Relaxed surfaces of BaNi9 (P-3)

Miller indices refer to the conventional cell with roughly a = 4.3 Å, c = 19.6 Å. A slab's termination, or an adsorbate's site, needn't be the most stable one. Unless it was free, the lattice is the bulk crystal's, which may come from another functional.

A (0001) slab (2 Ba and 18 Ni atoms, net moment 12.7 μB), relaxed in r2SCAN:
20
Lattice="4.2487 0 0 -2.1244 3.6795 0 0 0 30.9154" pbc="T T F"
Ba 2.124 1.226 7.939
Ni -0.67 1.226 10.436
Ni 1.397 2.486 10.436
Ni -0.727 3.647 10.436
Ni 2.124 1.226 12.426
Ni 0 0 12.452
Ni 0 2.453 12.452
Ni 2.83 0.002 14.452
Ni 0.711 1.228 14.452
Ni 2.832 2.45 14.452
Ni -0.708 1.229 16.463
Ni 1.414 2.452 16.463
Ni -0.706 3.678 16.463
Ni 0 0 18.464
Ni 2.124 1.226 18.463
Ni 0 2.453 18.489
Ni 2.851 0.033 20.479
Ni 0.727 1.194 20.479
Ni 2.795 2.453 20.479
Ba 0 2.453 22.976
